Relaxed crystal structures

Mn3NTe (Pm-3m), relaxed in r2SCAN:
{"group": "Pm-3m", "cell": {"a": 4.23}, "sites": [["Te", "1a", 0, 0, 0], ["Mn", "3c", 0, 0.5, 0.5], ["N", "1b", 0.5, 0.5, 0.5]]}

KMn3N (P4/mmm), relaxed in r2SCAN:
{"group": "P4/mmm", "cell": {"a": 4.41, "c": 4.178}, "sites": [["K", "1a", 0, 0, 0], ["Mn", "1c", 0.5, 0.5, 0], ["Mn", "2e", 0, 0.5, 0.5], ["N", "1d", 0.5, 0.5, 0.5]]}
